Relaxed structures from a DFT study of Ti on Si's site at the C core of the basal 90° Shockley partial in SiC (P63mc)

They can include metastable forms and reference structures, such as a clean host or a free molecule. Learned potentials proposed many of the starting structures, and made any amorphous part.

The defect in the dipole's cell (C448Si447Ti), relaxed in r2SCAN:
896
Lattice="19.5527 -20.1928 -1.5565 17.7566 20.1928 1.5522 0 0 12.3107" pbc="T T T"
C 8.889 -5.503 -0.063
C 17.575 -17.965 -0.015
Si 19.365 -17.342 -0.01
C 19.452 -15.449 -0.012
Si 15.938 -14.794 -0.012
Si 21.241 -14.823 -0.013
C 15.97 -12.904 -0.012
C 21.282 -12.921 -0.014
Si 14.206 -12.274 -0.012
Si 19.511 -12.287 -0.013
Si 24.851 -12.31 -0.021
C 14.204 -10.4 -0.013
C 19.52 -10.395 -0.012
C 24.865 -10.398 -0.015
Si 12.429 -9.789 -0.014
Si 17.742 -9.764 -0.011
Si 23.083 -9.756 -0.013
Si 28.433 -9.761 -0.017
C 12.411 -7.915 -0.019
C 17.721 -7.872 -0.01
C 23.076 -7.845 -0.01
C 28.442 -7.831 -0.009
Si 8.883 -7.352 -0.035
Si 14.171 -7.281 -0.012
Si 19.49 -7.241 -0.009
Si 24.858 -7.198 -0.009
Si 30.235 -7.206 -0.017
C 14.13 -5.404 -0.008
C 19.437 -5.351 -0.007
C 24.829 -5.286 -0.003
C 30.26 -5.289 -0.021
Si 10.643 -4.884 -0.02
Si 5.405 -4.816 -0.021
Si 15.876 -4.749 -0.006
Si 21.202 -4.706 -0.008
Si 32.081 -4.689 -0.012
Si 26.619 -4.618 0.031
C 10.651 -3.051 -0.01
C 5.483 -2.932 -0.017
C 15.777 -2.858 0.002
C 21.088 -2.811 -0.01
C 32.162 -2.784 -0.017
Si 13.994 -2.257 0.006
Si 3.783 -2.241 0.01
Si 19.269 -2.198 -0.004
Si 24.643 -2.116 0.012
Si 30.374 -2.108 -0.029
C 13.799 -0.373 0.033
C 19.062 -0.313 -0.001
C 36.007 -0.304 -0.006
C 26.564 -2.684 0.091
C 4.042 -0.348 0.071
Si 5.915 0.237 0.12
Si 12.015 0.219 0.096
Si 27.171 0.538 0.371
Si 9.403 0.201 1.199
C 8.069 -3.028 1.362
Si 25.081 0.535 1.404
C 8.974 2.095 1.4
C 20.225 -17.98 1.532
Si 22.032 -17.362 1.536
C 22.116 -15.465 1.528
C 16.804 -15.431 1.526
Si 23.917 -14.85 1.52
Si 18.582 -14.807 1.526
C 13.326 -12.881 1.528
C 18.622 -12.911 1.526
C 23.952 -12.938 1.52
Si 16.856 -12.28 1.526
Si 22.177 -12.295 1.524
C 11.549 -10.409 1.526
C 16.859 -10.397 1.526
C 22.19 -10.394 1.526
C 27.54 -10.409 1.522
Si 9.773 -9.806 1.524
Si 15.084 -9.775 1.527
Si 20.408 -9.761 1.528
Si 25.76 -9.755 1.524
C 9.765 -7.942 1.511
C 15.063 -7.892 1.526
C 20.391 -7.861 1.529
C 25.762 -7.832 1.529
Si 11.529 -7.324 1.525
Si 16.824 -7.256 1.529
Si 22.167 -7.226 1.529
Si 27.549 -7.188 1.534
C 6.255 -5.457 1.516
C 11.508 -5.462 1.529
C 16.773 -5.371 1.533
C 22.119 -5.331 1.532
C 27.557 -5.268 1.547
Si 8.028 -4.877 1.457
Si 13.242 -4.787 1.53
Si 18.528 -4.726 1.532
Si 23.893 -4.676 1.534
Si 29.384 -4.656 1.532
C 2.884 -2.872 1.541
C 13.167 -2.896 1.543
C 18.415 -2.833 1.535
C 23.777 -2.782 1.536
C 29.454 -2.759 1.533
Si 6.369 -2.36 1.524
Si 11.394 -2.315 1.53
Si 16.614 -2.217 1.543
Si 21.941 -2.175 1.534
Si 33.115 -2.173 1.527
C 21.697 -0.293 1.531
C 33.358 -0.281 1.5
Si 19.899 0.328 1.542
Si 35.158 0.336 1.523
Si 29.925 0.395 1.524
C 19.732 2.221 1.544
Si 5.167 2.796 1.546
Si 10.766 2.759 1.529
Si 21.475 2.865 1.541
Si 31.857 2.895 1.543
C 5.244 4.697 1.534
C 10.693 4.661 1.531
C 16.078 4.715 1.544
C 21.401 4.75 1.546
C 31.92 4.781 1.542
Si 7.053 5.307 1.506
Si 12.476 5.317 1.538
Si 17.846 5.357 1.544
Si 28.427 5.459 1.548
C 7.076 7.229 1.526
C 12.446 7.228 1.54
C 17.803 7.252 1.544
C 23.121 7.283 1.547
C 28.427 7.323 1.542
Si 10.656 7.857 1.538
Si 16.017 7.871 1.544
Si 21.345 7.888 1.545
Si 26.652 7.916 1.548
C 10.659 9.774 1.542
C 16.009 9.766 1.544
C 21.33 9.765 1.542
C 26.645 9.777 1.538
Si 14.231 10.403 1.544
Si 19.559 10.396 1.543
Si 24.868 10.384 1.54
C 14.252 12.31 1.547
C 19.571 12.286 1.544
C 24.866 12.251 1.535
Si 16.04 12.93 1.546
Si 21.346 12.897 1.542
C 16.095 14.824 1.549
C 21.386 14.779 1.543
Si 17.89 15.449 1.549
Si 27.661 -2.093 1.608
C 11.151 -0.43 1.599
C 1.338 -0.318 1.551
C 16.401 -0.332 1.561
Si 3.143 0.302 1.568
Si 14.584 0.286 1.589
C 3.341 2.193 1.552
C 14.418 2.18 1.566
C 30.082 2.289 1.558
C 24.914 2.386 1.552
Si 16.176 2.824 1.554
Si 26.664 2.992 1.602
C 26.667 4.847 1.573
Si 23.151 5.404 1.551
C 18.001 17.345 1.555
Si 16.253 17.994 1.551
C 28.156 -0.239 1.738
C 6.739 -0.524 1.755
C 8.273 -0.526 2.469
Si 8.805 -2.358 2.905
Si 8.882 -7.34 3.045
C 8.877 -5.48 3.02
Si 24.684 -2.12 3.045
C 24.413 -0.237 3.001
C 30.818 -0.249 3.014
Si 22.558 0.36 3.05
Si 7.941 2.721 2.968
C 7.954 4.642 3.023
C 17.569 -17.964 3.064
Si 19.36 -17.34 3.067
C 19.449 -15.447 3.065
Si 15.949 -14.781 3.066
Si 21.237 -14.821 3.064
C 15.977 -12.896 3.066
C 21.28 -12.919 3.063
Si 14.208 -12.276 3.068
Si 19.509 -12.287 3.065
Si 24.854 -12.311 3.056
C 14.207 -10.403 3.066
C 19.519 -10.395 3.066
C 24.866 -10.399 3.063
Si 12.432 -9.793 3.064
Si 17.741 -9.766 3.067
Si 23.084 -9.756 3.065
Si 28.433 -9.76 3.064
C 12.418 -7.925 3.059
C 17.719 -7.873 3.068
C 23.076 -7.845 3.068
C 28.442 -7.831 3.073
Si 14.173 -7.283 3.063
Si 19.489 -7.241 3.069
Si 24.859 -7.2 3.068
Si 30.235 -7.206 3.075
C 14.133 -5.406 3.065
C 19.435 -5.352 3.071
C 24.832 -5.289 3.069
C 30.262 -5.289 3.084
Si 5.407 -4.819 3.064
Si 10.616 -4.832 3.05
Si 15.874 -4.746 3.071
Si 21.2 -4.708 3.071
Si 32.087 -4.697 3.074
Si 26.622 -4.621 3.076
C 5.493 -2.941 3.072
C 10.572 -2.939 3.059
C 15.771 -2.852 3.079
C 21.082 -2.816 3.071
C 32.181 -2.802 3.078
C 26.572 -2.688 3.079
Si 3.782 -2.249 3.079
Si 13.98 -2.247 3.087
Si 19.266 -2.199 3.075
Si 30.412 -2.112 3.07
C 3.968 -0.35 3.108
C 13.702 -0.365 3.142
C 19.052 -0.315 3.075
C 35.996 -0.302 3.074
Si 5.762 0.24 3.144
Si 0.498 0.321 3.093
Si 17.255 0.312 3.089
Si 32.561 0.361 3.051
C 6.065 2.131 3.064
C 11.668 2.119 3.1
C 17.086 2.205 3.089
C 22.36 2.247 3.082
C 32.708 2.256 3.076
C 27.528 2.377 3.148
Si 13.464 2.782 3.093
Si 18.836 2.844 3.083
Si 24.075 2.93 3.102
Si 34.482 2.872 3.075
Si 29.277 3 3.093
C 13.382 4.681 3.081
C 18.748 4.731 3.082
C 24.034 4.801 3.101
C 29.301 4.852 3.082
Si 9.76 5.28 3.064
Si 15.163 5.335 3.083
Si 20.506 5.375 3.083
Si 25.785 5.446 3.107
Si 31.07 5.437 3.081
C 9.759 7.209 3.075
C 15.125 7.239 3.082
C 20.467 7.263 3.083
C 25.772 7.312 3.091
Si 7.978 7.863 3.068
Si 13.335 7.861 3.081
Si 18.687 7.879 3.082
Si 23.996 7.904 3.086
Si 29.311 7.92 3.082
C 13.333 9.768 3.083
C 18.674 9.766 3.082
C 23.984 9.77 3.08
Si 11.554 10.42 3.081
Si 16.9 10.4 3.083
Si 22.212 10.39 3.081
C 11.569 12.344 3.085
C 16.919 12.298 3.084
C 22.217 12.27 3.08
Si 18.699 12.918 3.084
Si 23.99 12.868 3.073
Si 13.367 12.951 3.084
C 18.752 14.807 3.086
C 13.411 14.852 3.085
Si 20.536 15.426 3.084
Si 15.221 15.467 3.087
C 15.326 17.366 3.088
Si 18.907 17.978 3.094
Si 11.821 0.218 3.192
Si 27.876 0.565 3.443
Si 8.336 0.213 4.293
C 8.055 -3.007 4.495
Si 29.969 0.541 4.472
C 8.794 2.082 4.499
C 20.222 -17.978 4.603
Si 22.027 -17.359 4.605
C 22.115 -15.463 4.6
C 16.802 -15.434 4.605
Si 18.581 -14.809 4.606
Si 23.915 -14.848 4.593
C 13.323 -12.888 4.607
C 18.622 -12.912 4.605
C 23.951 -12.937 4.595
Si 16.856 -12.28 4.606
Si 22.177 -12.294 4.601
C 11.55 -10.409 4.603
C 16.859 -10.396 4.606
C 22.19 -10.394 4.604
C 27.539 -10.41 4.599
Si 9.774 -9.808 4.598
Si 15.084 -9.773 4.605
Si 20.409 -9.76 4.605
Si 25.76 -9.754 4.602
C 9.766 -7.944 4.584
C 15.062 -7.889 4.605
C 20.393 -7.859 4.607
C 25.761 -7.83 4.607
Si 11.528 -7.322 4.59
Si 16.824 -7.255 4.607
Si 22.17 -7.223 4.607
Si 27.544 -7.179 4.613
C 6.256 -5.463 4.596
C 11.507 -5.458 4.583
C 16.772 -5.37 4.61
C 22.126 -5.325 4.609
C 27.534 -5.244 4.625
Si 8.019 -4.868 4.556
Si 13.248 -4.797 4.604
Si 18.527 -4.726 4.61
Si 23.904 -4.669 4.607
Si 29.339 -4.605 4.609
C 2.888 -2.866 4.62
C 13.181 -2.917 4.615
C 18.413 -2.833 4.614
C 23.811 -2.766 4.599
C 29.337 -2.631 4.605
Si 11.414 -2.365 4.628
Si 6.373 -2.3 4.607
Si 16.613 -2.216 4.618
Si 21.952 -2.173 4.603
Si 33.126 -2.174 4.608
C 1.355 -0.317 4.639
C 16.409 -0.33 4.626
C 21.698 -0.293 4.581
C 33.358 -0.282 4.606
Si 14.599 0.287 4.643
Si 19.898 0.328 4.603
Si 35.155 0.338 4.616
Si 25.121 0.387 4.6
C 3.362 2.189 4.631
C 14.405 2.181 4.627
C 19.73 2.22 4.619
C 24.961 2.285 4.633
C 30.14 2.391 4.621
Si 10.684 2.686 4.602
Si 5.198 2.782 4.624
Si 16.17 2.825 4.623
Si 21.47 2.866 4.618
Si 31.89 2.937 4.617
C 10.656 4.62 4.61
C 5.253 4.688 4.613
C 16.078 4.714 4.621
C 21.399 4.751 4.622
C 26.665 4.834 4.649
C 31.94 4.81 4.618
Si 7.062 5.295 4.586
Si 12.456 5.295 4.616
Si 17.846 5.357 4.621
Si 23.145 5.417 4.628
Si 28.427 5.448 4.631
C 7.079 7.222 4.603
C 12.437 7.216 4.618
C 17.803 7.252 4.621
C 23.117 7.291 4.624
C 28.427 7.317 4.623
Si 10.653 7.855 4.614
Si 16.017 7.871 4.62
Si 21.342 7.891 4.622
Si 26.653 7.915 4.626
C 10.658 9.773 4.618
C 16.009 9.766 4.621
C 21.329 9.767 4.62
C 26.644 9.775 4.616
Si 14.231 10.405 4.621
Si 19.558 10.397 4.621
Si 24.869 10.385 4.617
C 14.251 12.312 4.623
C 19.571 12.287 4.622
C 24.867 12.255 4.612
Si 16.04 12.931 4.623
Si 21.346 12.897 4.62
C 16.094 14.825 4.625
C 21.387 14.778 4.621
Si 17.89 15.451 4.626
C 18 17.349 4.632
Si 16.25 17.995 4.629
Si 27.38 -2.064 4.674
C 6.59 -0.403 4.686
Si 3.174 0.298 4.665
Si 26.671 2.973 4.676
C 11.024 -0.535 4.839
C 26.895 -0.233 4.799
C 9.48 -0.555 5.514
Si 8.971 -2.387 5.97
C 17.575 -17.965 6.14
Si 19.365 -17.342 6.144
C 19.452 -15.449 6.143
Si 15.938 -14.794 6.144
Si 21.24 -14.823 6.142
C 15.97 -12.904 6.144
C 21.282 -12.921 6.141
Si 14.206 -12.274 6.144
Si 19.511 -12.287 6.143
Si 24.851 -12.31 6.134
C 14.204 -10.4 6.143
C 19.52 -10.395 6.144
C 24.865 -10.398 6.14
Si 12.429 -9.789 6.142
Si 17.742 -9.764 6.144
Si 23.083 -9.755 6.143
Si 28.433 -9.76 6.139
C 12.411 -7.915 6.137
C 17.72 -7.872 6.145
C 23.076 -7.845 6.146
C 28.442 -7.831 6.146
Si 8.883 -7.353 6.12
Si 14.171 -7.281 6.144
Si 19.49 -7.24 6.146
Si 24.858 -7.198 6.147
Si 30.235 -7.206 6.138
C 8.889 -5.504 6.092
C 14.13 -5.404 6.147
C 19.437 -5.35 6.148
C 30.26 -5.288 6.134
Si 10.643 -4.887 6.137
Si 5.406 -4.814 6.133
Si 15.874 -4.747 6.15
Si 21.202 -4.706 6.147
Si 32.08 -4.689 6.143
C 10.65 -3.057 6.148
C 5.486 -2.928 6.134
C 21.088 -2.811 6.145
C 32.162 -2.784 6.138
Si 30.374 -2.107 6.126
C 24.236 -0.262 6.104
C 36.006 -0.304 6.148
C 30.64 -0.216 6.079
Si 22.493 0.351 6.13
Si 32.494 0.371 6.124
C 11.691 2.123 6.139
Si 7.948 2.723 6.087
C 7.956 4.645 6.123
Si 9.759 5.285 6.142
Si 7.977 7.863 6.145
C 24.829 -5.286 6.152
Si 26.619 -4.618 6.186
C 15.774 -2.856 6.157
C 26.564 -2.684 6.247
Si 13.989 -2.252 6.16
Si 3.786 -2.239 6.164
Si 19.268 -2.198 6.151
Si 24.643 -2.116 6.168
C 13.786 -0.364 6.186
C 4.048 -0.346 6.224
C 19.061 -0.312 6.153
Si 11.99 0.23 6.228
Si 0.493 0.323 6.165
Si 17.248 0.311 6.167
C 6.092 2.14 6.179
C 17.08 2.204 6.162
C 22.351 2.246 6.153
C 32.696 2.257 6.155
C 27.516 2.354 6.227
Si 13.472 2.795 6.156
Si 18.835 2.841 6.159
Si 24.07 2.934 6.155
Si 29.269 2.948 6.176
Si 34.478 2.868 6.157
C 13.386 4.689 6.157
C 18.747 4.729 6.16
C 24.031 4.803 6.159
C 29.294 4.821 6.168
Si 15.165 5.339 6.157
Si 20.506 5.373 6.161
Si 25.785 5.443 6.181
Si 31.064 5.426 6.159
C 9.759 7.212 6.15
C 15.126 7.24 6.158
C 20.467 7.262 6.161
C 25.771 7.31 6.167
Si 13.336 7.86 6.156
Si 18.686 7.879 6.16
Si 23.996 7.903 6.163
Si 29.311 7.921 6.16
C 13.335 9.765 6.158
C 18.674 9.766 6.16
C 23.985 9.77 6.157
Si 11.556 10.415 6.158
Si 16.9 10.4 6.16
Si 22.212 10.39 6.158
C 11.575 12.332 6.162
C 16.918 12.298 6.162
C 22.217 12.269 6.157
Si 13.369 12.949 6.163
Si 18.699 12.918 6.161
Si 23.991 12.865 6.152
C 13.417 14.848 6.167
C 18.752 14.809 6.163
Si 20.537 15.429 6.162
Si 15.223 15.466 6.165
C 15.332 17.364 6.168
Si 18.91 17.98 6.173
Si 5.925 0.243 6.275
Si 27.171 0.538 6.526
Si 9.399 0.203 7.362
C 8.067 -3.03 7.516
Si 8.027 -4.878 7.612
Si 25.081 0.535 7.56
C 8.962 2.094 7.568
C 20.224 -17.981 7.686
Si 22.031 -17.363 7.688
C 22.116 -15.466 7.682
C 16.805 -15.432 7.681
Si 23.916 -14.852 7.674
Si 18.583 -14.808 7.681
C 13.326 -12.881 7.683
C 18.622 -12.912 7.681
C 23.952 -12.939 7.675
Si 16.856 -12.28 7.681
Si 22.177 -12.295 7.68
C 11.549 -10.409 7.682
C 16.859 -10.397 7.682
C 22.19 -10.394 7.681
C 27.538 -10.407 7.677
Si 9.773 -9.806 7.679
Si 15.084 -9.775 7.682
Si 20.408 -9.761 7.683
Si 25.759 -9.754 7.68
C 9.765 -7.942 7.667
C 15.063 -7.892 7.681
C 20.391 -7.862 7.685
C 25.762 -7.831 7.684
Si 11.529 -7.323 7.682
Si 16.824 -7.256 7.684
Si 22.167 -7.225 7.685
Si 27.549 -7.188 7.69
C 6.255 -5.458 7.67
C 11.508 -5.462 7.686
C 16.773 -5.37 7.687
C 22.119 -5.331 7.687
C 27.557 -5.268 7.702
Si 13.241 -4.786 7.686
Si 18.528 -4.726 7.687
Si 23.893 -4.676 7.689
Si 29.384 -4.656 7.688
C 2.883 -2.873 7.694
C 13.167 -2.895 7.699
C 18.414 -2.833 7.69
C 23.777 -2.782 7.691
C 29.454 -2.759 7.688
Si 6.367 -2.362 7.679
Si 11.393 -2.312 7.682
Si 16.613 -2.216 7.698
Si 21.94 -2.175 7.689
Si 33.115 -2.173 7.682
C 11.152 -0.424 7.748
C 1.337 -0.318 7.703
C 16.398 -0.331 7.714
C 21.696 -0.293 7.686
C 33.358 -0.281 7.655
Si 3.141 0.302 7.718
Si 14.58 0.288 7.738
Si 19.898 0.328 7.696
Si 35.158 0.336 7.678
Si 29.925 0.395 7.679
C 3.336 2.194 7.698
C 14.407 2.181 7.7
C 19.732 2.221 7.698
C 30.083 2.289 7.714
C 24.914 2.387 7.707
Si 5.16 2.797 7.688
Si 10.751 2.764 7.663
Si 16.171 2.824 7.698
Si 21.475 2.865 7.696
Si 31.857 2.895 7.699
C 5.242 4.698 7.686
C 10.689 4.664 7.684
C 16.077 4.715 7.697
C 21.401 4.75 7.701
C 26.667 4.847 7.729
C 31.921 4.781 7.698
Si 7.052 5.307 7.662
Si 12.474 5.317 7.696
Si 17.845 5.357 7.698
Si 23.151 5.404 7.707
Si 28.427 5.459 7.703
C 7.075 7.23 7.68
C 12.445 7.228 7.697
C 17.802 7.252 7.698
C 23.121 7.283 7.703
C 28.427 7.323 7.698
Si 10.655 7.857 7.691
Si 16.017 7.871 7.698
Si 21.344 7.888 7.7
Si 26.652 7.916 7.703
C 10.659 9.774 7.696
C 16.009 9.766 7.698
C 21.33 9.765 7.698
C 26.645 9.777 7.694
Si 14.231 10.403 7.698
Si 19.559 10.396 7.698
Si 24.868 10.383 7.695
C 14.252 12.31 7.701
C 19.572 12.287 7.699
C 24.866 12.25 7.69
Si 16.04 12.93 7.701
Si 21.347 12.898 7.697
C 16.094 14.824 7.704
C 21.387 14.78 7.697
Si 17.89 15.449 7.704
C 18.001 17.346 7.709
Si 16.253 17.994 7.706
Si 27.661 -2.093 7.763
Si 26.665 2.992 7.758
C 6.734 -0.526 7.909
C 28.156 -0.239 7.893
C 8.263 -0.531 8.626
Si 8.801 -2.358 9.06
Si 7.896 2.708 9.114
C 17.571 -17.964 9.22
Si 19.362 -17.341 9.223
C 19.45 -15.448 9.221
Si 15.949 -14.781 9.221
Si 21.238 -14.823 9.22
C 15.977 -12.896 9.222
C 21.281 -12.92 9.219
Si 14.208 -12.276 9.223
Si 19.51 -12.287 9.221
Si 24.854 -12.312 9.212
C 14.207 -10.403 9.222
C 19.52 -10.395 9.222
C 24.866 -10.399 9.218
Si 12.432 -9.793 9.22
Si 17.741 -9.766 9.222
Si 23.084 -9.756 9.22
Si 28.433 -9.76 9.219
C 12.418 -7.925 9.215
C 17.72 -7.873 9.223
C 23.076 -7.845 9.223
C 28.442 -7.831 9.229
Si 8.882 -7.339 9.201
Si 14.173 -7.282 9.219
Si 19.489 -7.241 9.224
Si 24.858 -7.199 9.223
Si 30.235 -7.206 9.23
C 8.877 -5.478 9.175
C 14.133 -5.404 9.221
C 19.435 -5.352 9.226
C 24.832 -5.289 9.225
C 30.262 -5.289 9.239
Si 5.405 -4.822 9.218
Si 10.616 -4.829 9.206
Si 15.875 -4.746 9.227
Si 21.2 -4.708 9.226
Si 32.087 -4.697 9.229
Si 26.622 -4.621 9.231
C 5.488 -2.946 9.224
C 10.571 -2.931 9.214
C 15.773 -2.853 9.234
C 21.082 -2.816 9.226
C 32.181 -2.802 9.233
C 26.572 -2.688 9.234
Si 3.777 -2.251 9.233
Si 13.983 -2.248 9.242
Si 19.266 -2.199 9.23
Si 24.684 -2.12 9.2
Si 30.412 -2.111 9.225
C 19.051 -0.315 9.229
C 35.996 -0.302 9.229
C 24.413 -0.237 9.157
C 30.819 -0.249 9.17
Si 0.498 0.32 9.247
Si 17.254 0.312 9.242
Si 22.557 0.36 9.205
Si 32.562 0.361 9.207
C 6.028 2.128 9.204
C 11.728 2.103 9.177
C 17.081 2.205 9.238
C 22.359 2.247 9.237
C 32.708 2.255 9.231
Si 13.485 2.787 9.24
Si 18.834 2.844 9.235
Si 34.483 2.871 9.231
Si 29.277 3 9.248
C 7.948 4.637 9.179
C 13.388 4.684 9.235
C 18.747 4.731 9.236
C 29.301 4.852 9.238
Si 9.755 5.286 9.216
Si 15.167 5.339 9.237
Si 20.506 5.375 9.238
Si 31.07 5.437 9.237
C 9.754 7.216 9.224
C 15.128 7.241 9.237
C 20.467 7.263 9.238
C 25.772 7.312 9.246
Si 7.975 7.866 9.222
Si 13.338 7.864 9.237
Si 18.687 7.879 9.237
Si 23.996 7.904 9.241
Si 29.311 7.92 9.237
C 13.334 9.77 9.237
C 18.674 9.766 9.237
C 23.984 9.77 9.235
Si 11.554 10.419 9.236
Si 16.9 10.4 9.237
Si 22.212 10.39 9.236
C 11.569 12.344 9.24
C 16.919 12.298 9.239
C 22.216 12.27 9.235
Si 18.699 12.918 9.239
Si 23.99 12.867 9.228
Si 13.366 12.951 9.239
C 18.751 14.807 9.241
C 13.411 14.851 9.24
Si 20.536 15.426 9.239
Si 15.221 15.467 9.242
C 15.326 17.365 9.243
Si 18.906 17.978 9.248
C 3.957 -0.354 9.261
C 13.71 -0.366 9.297
Si 5.745 0.235 9.294
Si 11.841 0.216 9.331
C 27.528 2.377 9.304
Si 24.074 2.93 9.257
C 24.034 4.801 9.256
Si 25.785 5.445 9.263
Si 27.876 0.565 9.599
Si 8.288 0.192 10.45
Si 29.969 0.541 10.628
C 8.641 2.026 10.649
C 9.766 -7.944 10.739
Si 11.528 -7.321 10.745
C 11.507 -5.456 10.738
Si 8.018 -4.868 10.711
C 8.05 -3.007 10.651
C 21.697 -0.293 10.736
Si 7.06 5.292 10.741
C 20.224 -17.979 10.761
Si 22.029 -17.36 10.765
C 22.115 -15.465 10.757
C 16.803 -15.434 10.76
Si 23.916 -14.85 10.75
Si 18.582 -14.809 10.761
C 13.323 -12.888 10.762
C 18.622 -12.912 10.76
C 23.952 -12.939 10.751
Si 16.856 -12.28 10.761
Si 22.177 -12.295 10.756
C 11.55 -10.409 10.758
C 16.859 -10.396 10.762
C 22.19 -10.394 10.759
C 27.538 -10.408 10.754
Si 9.774 -9.807 10.754
Si 15.084 -9.773 10.76
Si 20.409 -9.761 10.76
Si 25.76 -9.753 10.757
C 15.062 -7.889 10.76
C 20.393 -7.86 10.762
C 25.76 -7.83 10.763
Si 16.824 -7.255 10.762
Si 22.17 -7.223 10.762
Si 27.544 -7.179 10.768
C 6.255 -5.463 10.752
C 16.772 -5.371 10.765
C 22.126 -5.325 10.764
C 27.534 -5.244 10.781
Si 13.247 -4.795 10.76
Si 18.527 -4.726 10.766
Si 23.904 -4.669 10.762
Si 29.339 -4.605 10.764
C 2.886 -2.868 10.775
C 13.181 -2.913 10.77
C 18.414 -2.834 10.769
C 23.811 -2.766 10.755
C 29.337 -2.631 10.76
Si 11.413 -2.354 10.783
Si 6.362 -2.309 10.762
Si 16.615 -2.217 10.774
Si 21.952 -2.173 10.759
Si 33.126 -2.174 10.764
Si 27.38 -2.064 10.829
C 6.56 -0.424 10.839
C 1.352 -0.319 10.795
C 16.413 -0.331 10.781
C 33.358 -0.282 10.762
Si 3.169 0.295 10.82
Si 14.605 0.287 10.799
Si 19.897 0.328 10.758
Si 35.156 0.337 10.772
Si 25.121 0.387 10.756
C 3.355 2.186 10.788
C 14.417 2.179 10.782
C 19.727 2.22 10.773
C 24.96 2.285 10.788
C 30.141 2.391 10.777
Ti 10.647 2.62 10.782
Si 5.186 2.779 10.778
Si 16.177 2.825 10.778
Si 21.468 2.865 10.773
Si 31.891 2.937 10.772
Si 26.67 2.973 10.831
C 5.251 4.685 10.768
C 10.665 4.691 10.762
C 16.081 4.715 10.776
C 21.398 4.751 10.777
C 26.664 4.834 10.805
C 31.94 4.809 10.774
Si 12.465 5.303 10.772
Si 17.848 5.358 10.776
Si 23.144 5.417 10.783
Si 28.427 5.448 10.786
C 7.079 7.222 10.758
C 12.446 7.224 10.774
C 17.804 7.253 10.776
C 23.117 7.291 10.78
C 28.427 7.317 10.779
Si 10.654 7.852 10.769
Si 16.019 7.872 10.776
Si 21.342 7.891 10.777
Si 26.653 7.915 10.782
C 10.658 9.772 10.773
C 16.009 9.767 10.776
C 21.328 9.767 10.775
C 26.644 9.775 10.771
Si 14.231 10.406 10.776
Si 19.558 10.397 10.776
Si 24.869 10.385 10.772
C 14.251 12.312 10.778
C 19.57 12.286 10.777
C 24.867 12.255 10.767
Si 16.04 12.931 10.778
Si 21.345 12.897 10.775
C 16.094 14.825 10.78
C 21.385 14.777 10.776
Si 17.89 15.45 10.781
C 18 17.349 10.786
Si 16.25 17.994 10.784
C 11.024 -0.512 11.001
C 26.895 -0.233 10.954
C 9.471 -0.548 11.664
Si 8.97 -2.385 12.124
C 30.641 -0.216 12.234
Si 7.918 2.712 12.243
C 24.236 -0.262 12.26
Si 0.493 0.322 12.322
Si 17.249 0.311 12.324
Si 22.493 0.35 12.285
Si 32.494 0.371 12.279
C 6.07 2.136 12.344
C 17.08 2.204 12.321
C 22.35 2.246 12.308
C 32.696 2.257 12.31
Si 13.507 2.795 12.327
Si 18.835 2.842 12.316
Si 24.069 2.934 12.31
Si 29.269 2.948 12.331
Si 34.478 2.868 12.313
C 7.954 4.641 12.278
C 13.395 4.69 12.313
C 18.748 4.73 12.316
C 24.031 4.803 12.315
C 29.294 4.821 12.324
Si 9.758 5.29 12.302
Si 15.17 5.342 12.314
Si 20.506 5.373 12.316
Si 25.785 5.443 12.336
Si 31.063 5.426 12.315
C 9.756 7.218 12.312
C 15.13 7.243 12.314
C 20.467 7.262 12.316
C 25.771 7.31 12.323
Si 7.976 7.865 12.302
Si 13.34 7.863 12.312
Si 18.687 7.879 12.316
Si 23.996 7.904 12.318
Si 29.311 7.921 12.315
C 13.336 9.768 12.314
C 18.674 9.766 12.315
C 23.985 9.77 12.312
Si 11.556 10.415 12.313
Si 16.9 10.4 12.316
Si 22.212 10.39 12.314
C 11.574 12.332 12.318
C 16.918 12.298 12.317
C 22.217 12.269 12.313
Si 13.369 12.948 12.319
Si 18.699 12.918 12.316
Si 23.99 12.865 12.308
C 13.417 14.848 12.322
C 18.751 14.808 12.319
Si 20.537 15.428 12.318
Si 15.224 15.466 12.321
C 15.333 17.364 12.324
Si 18.908 17.979 12.329
C 11.784 2.091 12.391
C 27.516 2.354 12.382
